Relaxed structures: P41212 TeO2(101) on Fm-3m NaF(100)

1 cell of TeO2(101) on 4 of NaF(100), with [010] along [001]; the film is strained by +1.3% and −4.8% in the plane and +2.3% along its normal. The learned potential PET-MAD placed the film on the substrate, for up to three pairs of terminations. DFT then relaxed up to 6 Å on each side of the interface, with the rest of the substrate held and the rest of the film rigid, and the same atoms of each slab alone.

The interface (32 F, 32 Na, 40 O and 20 Te atoms), relaxed in r2SCAN+rVV10:
124
Lattice="3.2144 3.2144 0 -6.4288 6.4288 0 0 0 51.2" pbc="T T F"
F -3.212 3.213 6.71
F 0.002 3.213 6.71
Na -1.607 4.819 6.746
Na 1.608 4.819 6.746
F -6.427 6.427 6.71
F -3.212 6.427 6.71
Na -4.821 8.033 6.746
Na -1.607 8.033 6.746
F -1.6 1.611 9.026
Na -3.209 3.217 9.02
Na 0.006 3.217 9.02
F -4.814 4.825 9.026
F -1.6 4.825 9.026
Na -6.423 6.432 9.02
Na -3.209 6.432 9.02
F -4.814 8.04 9.026
F 0 0 11.314
Na -1.607 1.607 11.314
Na 1.607 1.607 11.314
F -3.214 3.214 11.314
F 0 3.214 11.314
Na -4.822 4.822 11.314
Na -1.607 4.822 11.314
F -3.214 6.429 11.314
Na 0 0 13.587
F -1.607 1.607 13.587
F 1.607 1.607 13.587
Na -3.214 3.214 13.587
Na 0 3.214 13.587
F -4.822 4.822 13.587
F -1.607 4.822 13.587
Na -3.214 6.429 13.587
F 0 0 15.86
Na -1.607 1.607 15.86
Na 1.607 1.607 15.86
F -3.214 3.214 15.86
F 0 3.214 15.86
Na -4.822 4.822 15.86
Na -1.607 4.822 15.86
F -3.214 6.429 15.86
F 1.607 1.608 18.147
F -1.611 4.813 18.142
Na -3.225 6.416 18.145
Na -0.011 6.427 18.147
Na -0.005 0.006 18.16
F -1.607 1.616 18.16
Na 0.006 3.218 18.15
F -1.625 8.03 18.151
F 0.015 3.233 20.449
Na -1.623 4.806 20.419
F -3.233 6.378 20.423
F -0.014 6.412 20.429
Na -4.8 8.023 20.43
Na -1.674 8.034 20.445
F -0.024 0.034 20.467
Na -1.589 1.627 20.458
F -4.765 8.023 22.634
Na 0.161 3.192 22.679
F -1.607 4.769 22.704
Na -3.308 6.347 22.727
Na -0.125 6.457 22.665
F -1.721 7.969 22.709
F -1.626 1.73 22.977
Na -6.387 6.446 22.988
O -3.316 3.81 25.032
Te -1.476 3.281 25.229
O 0.593 2.229 25.277
O -5.082 5.96 25.485
Te -1.958 7.338 25.915
O 1.324 4.964 26.249
Te 0.867 1.154 26.76
O -1.304 4.444 26.802
O -3.692 7.714 27.078
O -1.124 7.259 27.612
O 0.885 2.961 27.981
Te 0.212 4.699 27.987
Te -3.622 5.316 29.188
O -5.305 6.135 29.312
O -1.197 3.975 29.386
O -1.019 1.3 29.833
Te 2.42 2.667 30.194
O -0.624 7.015 30.301
O -3.245 6.448 30.949
Te -1.166 3.059 31.033
O 0.672 2.791 31.381
O -0.9 4.918 31.946
O -3.153 9.095 31.895
Te -1.732 6.633 32.067
Te -5.506 7.157 33.332
O -0.736 1.643 33.489
O -3 5.793 33.515
O -2.879 3.148 33.993
Te 0.598 4.505 34.347
O -2.444 8.835 34.438
O 1.363 1.839 35.086
Te -2.986 4.88 35.171
O -1.148 4.611 35.518
O 1.456 4.487 36.032
O -2.72 6.738 36.084
Te -3.552 8.453 36.205
Te -0.897 2.548 37.469
O -2.556 3.463 37.627
O -4.82 7.612 37.653
O -4.699 4.968 38.131
Te -1.222 6.325 38.484
O 2.165 4.226 38.576
O -0.457 3.659 39.224
Te -4.806 6.699 39.308
O -2.953 6.473 39.676
O -0.302 6.282 40.146
O 1.887 2.182 40.235
Te 1.05 3.861 40.358
Te -2.807 4.487 41.546
O -4.539 5.173 41.516
O -0.273 3.14 41.88
O 0.289 0.585 42.467
O 0.115 6.195 42.763
Te -3.133 8.358 42.76
O -2.579 5.609 43.309
Te -0.154 2.335 43.605
O 1.689 2.486 43.993
O -2.007 8.025 44.225
Te -1.043 6.037 44.333
O -0.476 4.18 44.486

The strained slab of P41212 TeO2(101) alone (40 O and 20 Te atoms), relaxed in r2SCAN+rVV10:
60
Lattice="3.2144 3.2144 0 -6.4288 6.4288 0 0 0 33.6" pbc="T T F"
O -3.33 3.819 7.104
Te -1.489 3.23 7.244
O 0.507 2.256 7.335
O -5.022 5.964 7.583
Te -1.96 7.339 7.968
O 1.286 4.924 8.256
Te 0.846 1.139 8.796
O -1.305 4.396 8.788
O -3.723 7.778 9.097
O -1.174 7.22 9.689
O 0.853 2.948 10.042
Te 0.185 4.68 10.016
Te -3.664 5.316 11.219
O -5.345 6.146 11.341
O -1.239 3.987 11.412
O -1.065 1.305 11.865
Te 2.383 2.67 12.226
O -0.662 7.021 12.334
O -3.284 6.455 12.982
Te -1.205 3.066 13.067
O 0.634 2.797 13.414
O -3.191 9.102 13.929
O -0.939 4.925 13.98
Te -1.77 6.639 14.101
Te -5.544 7.163 15.366
O -0.775 1.649 15.523
O -3.039 5.799 15.549
O -2.917 3.155 16.027
Te 0.559 4.512 16.38
O -2.482 8.841 16.472
O 1.325 1.846 17.12
Te -3.025 4.886 17.205
O -1.186 4.617 17.552
O 1.418 4.493 18.066
O -2.759 6.745 18.117
Te -3.59 8.459 18.239
Te -0.936 2.554 19.503
O -2.595 3.469 19.66
O -4.858 7.619 19.686
O -4.737 4.975 20.165
Te -1.261 6.332 20.518
O 2.127 4.232 20.609
O -0.495 3.666 21.257
Te -4.845 6.706 21.342
O -2.991 6.479 21.71
O -0.341 6.289 22.18
O 1.849 2.188 22.269
Te 1.012 3.867 22.392
O -4.578 5.18 23.549
Te -2.846 4.494 23.579
O -0.311 3.146 23.914
O 0.251 0.592 24.5
O 0.076 6.202 24.796
Te -3.172 8.364 24.794
O -2.617 5.616 25.343
Te -0.193 2.342 25.638
O 1.65 2.492 26.027
O -2.045 8.031 26.258
Te -1.081 6.044 26.366
O -0.515 4.186 26.519
